Relaxed structures from a DFT study of these cases:
- Sn in place of one Si atom in the top plane of the Co/Si-terminated CoSi(100) surface
- Sn in place of one Si atom 0.6 Å below the Co/Si-terminated CoSi(100) surface
- Sn in place of one Si atom 3.0 Å below the Co/Si-terminated CoSi(100) surface
- Sn in place of one Si atom 4.4 Å below the Co/Si-terminated CoSi(100) surface

They can include metastable forms, forms that only their symmetry keeps from distorting, and reference structures, such as a clean host or a free molecule. Many lattices were held, and may come from another functional. Learned potentials proposed many of the starting structures, and made any amorphous part.

A slab (40 Co, 39 Si and 1 Sn atoms), relaxed in rev-vdW-DF2 with the first 24 atoms held:
80
Lattice="8.833 0 0 0 8.833 0 0 0 23.3" pbc="T T F"
Co 3.776 1.568 5.5
Co 8.193 1.568 5.5
Co 3.776 5.985 5.5
Co 8.193 5.985 5.5
Si 2.903 3.722 5.555
Si 7.319 3.722 5.555
Si 2.903 8.139 5.555
Si 7.319 8.139 5.555
Si 1.514 1.514 6.374
Si 5.93 1.514 6.374
Co 0.64 3.776 6.428
Co 5.056 3.776 6.428
Si 1.514 5.93 6.374
Si 5.93 5.93 6.374
Co 0.64 8.193 6.428
Co 5.056 8.193 6.428
Co 2.848 2.848 7.708
Co 7.265 2.848 7.708
Co 2.848 7.265 7.708
Co 7.265 7.265 7.708
Si 3.722 0.695 7.763
Si 8.139 0.695 7.763
Si 3.722 5.111 7.763
Si 8.139 5.111 7.763
Co 1.576 0.632 8.635
Co 5.994 0.632 8.631
Si 0.69 2.892 8.57
Si 5.104 2.892 8.566
Co 1.576 5.045 8.633
Co 5.995 5.046 8.63
Si 0.688 7.31 8.566
Si 5.105 7.31 8.564
Co 3.776 1.554 9.921
Co 8.199 1.555 9.922
Co 3.777 5.97 9.915
Co 8.197 5.968 9.918
Si 2.899 3.705 9.979
Si 7.325 3.707 9.975
Si 2.903 8.127 9.971
Si 7.322 8.128 9.972
Si 1.512 1.499 10.805
Si 5.931 1.503 10.783
Co 5.057 3.76 10.826
Si 1.512 5.914 10.785
Si 5.93 5.92 10.778
Co 0.641 8.177 10.833
Co 5.056 8.179 10.825
Co 0.645 3.749 10.851
Co 2.839 2.834 12.134
Co 7.258 2.833 12.119
Co 2.838 7.254 12.113
Co 7.256 7.253 12.112
Si 3.716 0.674 12.197
Si 8.156 0.679 12.205
Si 3.723 5.091 12.185
Si 8.145 5.081 12.188
Co 1.572 0.642 13.046
Co 5.997 0.643 13
Si 5.122 2.902 12.992
Co 1.576 5.07 13.006
Co 5.99 5.07 12.999
Si 0.692 7.313 12.997
Si 5.107 7.313 12.987
Si 0.724 2.876 13.074
Co 3.779 1.589 14.294
Co 8.117 1.567 14.311
Co 3.72 5.992 14.299
Co 8.126 5.982 14.291
Si 2.893 3.735 14.514
Si 7.311 3.739 14.514
Si 7.301 8.148 14.516
Si 2.887 8.169 14.508
Co 5.103 3.808 15.104
Co 0.655 3.89 15.138
Co 0.641 8.105 15.133
Co 5.088 8.208 15.093
Si 5.901 1.595 15.165
Si 1.48 6.007 15.172
Si 5.885 6.013 15.152
Sn 1.44 1.571 15.821

A slab (40 Co, 39 Si and 1 Sn atoms), relaxed in rev-vdW-DF2 with the first 24 atoms held:
80
Lattice="8.833 0 0 0 8.833 0 0 0 23.3" pbc="T T F"
Co 3.776 1.568 5.5
Co 8.193 1.568 5.5
Co 3.776 5.985 5.5
Co 8.193 5.985 5.5
Si 2.903 3.722 5.555
Si 7.319 3.722 5.555
Si 2.903 8.139 5.555
Si 7.319 8.139 5.555
Si 1.514 1.514 6.374
Si 5.93 1.514 6.374
Co 0.64 3.776 6.428
Co 5.056 3.776 6.428
Si 1.514 5.93 6.374
Si 5.93 5.93 6.374
Co 0.64 8.193 6.428
Co 5.056 8.193 6.428
Co 2.848 2.848 7.708
Co 7.265 2.848 7.708
Co 2.848 7.265 7.708
Co 7.265 7.265 7.708
Si 3.722 0.695 7.763
Si 8.139 0.695 7.763
Si 3.722 5.111 7.763
Si 8.139 5.111 7.763
Co 1.578 0.631 8.631
Co 5.993 0.632 8.634
Si 0.69 2.896 8.567
Si 5.105 2.895 8.565
Co 1.577 5.049 8.633
Co 5.992 5.047 8.633
Si 0.689 7.308 8.565
Si 5.103 7.307 8.566
Co 3.785 1.554 9.913
Co 8.195 1.558 9.916
Co 3.78 5.967 9.928
Co 8.197 5.97 9.918
Si 2.908 3.713 9.971
Si 7.318 3.709 9.98
Si 2.905 8.124 9.973
Si 7.318 8.124 9.969
Si 1.51 1.503 10.781
Si 5.926 1.508 10.79
Co 0.645 3.76 10.844
Co 5.056 3.763 10.838
Si 1.518 5.916 10.795
Si 5.924 5.917 10.791
Co 0.643 8.176 10.824
Co 5.056 8.177 10.829
Co 2.836 2.824 12.088
Co 7.246 2.836 12.127
Co 2.848 7.254 12.122
Co 7.256 7.258 12.114
Si 3.729 0.681 12.202
Si 8.146 0.685 12.172
Si 3.704 5.053 12.249
Si 8.144 5.091 12.179
Co 1.585 0.643 13.007
Co 5.991 0.645 13.005
Si 0.754 2.916 13.05
Si 5.053 2.917 13.028
Co 1.566 5.067 13.02
Co 5.999 5.068 13.017
Si 0.7 7.316 12.985
Si 5.109 7.311 12.993
Co 3.745 1.534 14.341
Co 8.147 1.543 14.284
Co 3.747 6.01 14.324
Co 8.155 5.999 14.286
Si 7.357 3.723 14.459
Si 7.321 8.153 14.511
Si 2.903 8.149 14.551
Si 1.464 1.577 15.136
Si 5.918 1.581 15.149
Co 5.237 3.816 15.119
Si 1.471 6.005 15.133
Co 0.682 8.205 15.111
Co 5.116 8.216 15.11
Co 0.617 3.784 15.159
Si 5.925 6.043 15.156
Sn 2.989 3.774 15.982

A slab (40 Co, 39 Si and 1 Sn atoms), relaxed in rev-vdW-DF2 with the first 24 atoms held:
80
Lattice="8.833 0 0 0 8.833 0 0 0 23.3" pbc="T T F"
Co 3.776 1.568 5.5
Co 8.193 1.568 5.5
Co 3.776 5.985 5.5
Co 8.193 5.985 5.5
Si 2.903 3.722 5.555
Si 7.319 3.722 5.555
Si 2.903 8.139 5.555
Si 7.319 8.139 5.555
Si 1.514 1.514 6.374
Si 5.93 1.514 6.374
Co 0.64 3.776 6.428
Co 5.056 3.776 6.428
Si 1.514 5.93 6.374
Si 5.93 5.93 6.374
Co 0.64 8.193 6.428
Co 5.056 8.193 6.428
Co 2.848 2.848 7.708
Co 7.265 2.848 7.708
Co 2.848 7.265 7.708
Co 7.265 7.265 7.708
Si 3.722 0.695 7.763
Si 8.139 0.695 7.763
Si 3.722 5.111 7.763
Si 8.139 5.111 7.763
Co 1.578 0.639 8.646
Co 5.999 0.631 8.626
Si 0.687 2.898 8.569
Si 5.11 2.901 8.565
Co 1.573 5.049 8.633
Co 5.994 5.043 8.633
Si 0.687 7.315 8.57
Si 5.109 7.301 8.562
Co 3.78 1.584 9.874
Co 8.187 1.561 9.922
Co 3.781 5.955 9.921
Co 8.194 5.97 9.923
Si 2.899 3.72 9.99
Si 7.31 3.713 9.989
Si 2.903 8.096 9.959
Si 7.334 8.124 9.975
Si 1.478 1.547 10.809
Si 5.955 1.508 10.775
Co 0.616 3.776 10.844
Si 1.493 5.911 10.791
Si 5.936 5.911 10.794
Co 5.112 8.129 10.789
Co 0.648 8.193 10.843
Co 5.059 3.76 10.865
Co 2.788 7.173 12.127
Co 7.27 7.255 12.131
Si 8.148 0.693 12.212
Co 7.238 2.849 12.157
Co 2.781 2.958 12.17
Si 3.72 5.098 12.235
Si 8.137 5.101 12.221
Sn 3.709 0.675 12.293
Co 5.994 5.086 13.05
Si 0.677 7.331 13.047
Si 5.154 7.286 13.027
Co 1.43 0.68 13.129
Co 6.085 0.668 13.084
Si 0.656 2.929 13.055
Si 5.106 2.95 13.087
Co 1.543 5.087 13.08
Co 8.124 6.009 14.347
Co 8.113 1.614 14.385
Co 3.705 6.042 14.351
Co 3.688 1.665 14.55
Si 2.871 3.816 14.623
Si 7.293 3.777 14.594
Si 7.291 8.165 14.587
Si 2.835 8.199 14.751
Co 5.069 8.244 15.117
Si 5.882 1.635 15.236
Co 0.65 3.821 15.181
Co 5.087 3.857 15.179
Si 1.443 6.031 15.227
Si 5.873 6.051 15.214
Co 0.625 8.214 15.201
Si 1.418 1.613 15.273

A slab (40 Co, 39 Si and 1 Sn atoms), relaxed in rev-vdW-DF2 with the first 24 atoms held:
80
Lattice="8.833 0 0 0 8.833 0 0 0 23.3" pbc="T T F"
Co 3.776 1.568 5.5
Co 8.193 1.568 5.5
Co 3.776 5.985 5.5
Co 8.193 5.985 5.5
Si 2.903 3.722 5.555
Si 7.319 3.722 5.555
Si 2.903 8.139 5.555
Si 7.319 8.139 5.555
Si 1.514 1.514 6.374
Si 5.93 1.514 6.374
Co 0.64 3.776 6.428
Co 5.056 3.776 6.428
Si 1.514 5.93 6.374
Si 5.93 5.93 6.374
Co 0.64 8.193 6.428
Co 5.056 8.193 6.428
Co 2.848 2.848 7.708
Co 7.265 2.848 7.708
Co 2.848 7.265 7.708
Co 7.265 7.265 7.708
Si 3.722 0.695 7.763
Si 8.139 0.695 7.763
Si 3.722 5.111 7.763
Si 8.139 5.111 7.763
Si 5.08 2.909 8.548
Co 1.574 0.616 8.628
Co 5.995 0.584 8.552
Si 0.707 2.909 8.568
Co 1.577 5.058 8.642
Si 0.69 7.309 8.571
Si 5.1 7.291 8.57
Co 5.999 5.042 8.654
Co 3.675 1.563 9.896
Co 8.29 1.578 9.909
Co 3.761 5.974 9.924
Co 8.215 5.975 9.943
Si 2.899 3.729 10.006
Si 7.376 3.756 10.007
Si 2.882 8.12 9.999
Si 7.341 8.097 9.966
Si 1.53 1.513 10.831
Sn 5.941 1.514 10.829
Si 1.523 5.938 10.818
Si 5.947 5.941 10.819
Co 0.672 3.785 10.88
Co 5.037 3.862 10.88
Co 5.009 8.079 10.87
Co 0.639 8.196 10.869
Co 2.869 2.846 12.179
Co 2.837 7.26 12.179
Co 7.278 7.28 12.164
Si 3.709 0.648 12.264
Si 8.19 0.692 12.304
Co 7.344 2.928 12.26
Si 3.734 5.122 12.252
Si 8.172 5.13 12.253
Co 1.587 0.672 13.087
Si 0.732 2.925 13.069
Si 5.135 2.961 13.101
Co 1.597 5.094 13.074
Co 6.016 5.107 13.086
Si 0.704 7.335 13.058
Si 5.131 7.325 13.07
Co 6.027 0.64 13.182
Co 3.763 1.586 14.368
Co 8.179 1.598 14.417
Co 3.748 6.005 14.378
Co 8.168 6.017 14.383
Si 2.928 3.758 14.588
Si 7.344 3.773 14.612
Si 2.917 8.173 14.605
Si 7.338 8.175 14.649
Si 1.512 1.615 15.242
Co 0.719 3.821 15.182
Co 5.123 3.827 15.205
Si 1.497 6.035 15.23
Si 5.911 6.034 15.246
Co 0.709 8.231 15.179
Co 5.108 8.222 15.203
Si 5.909 1.624 15.282
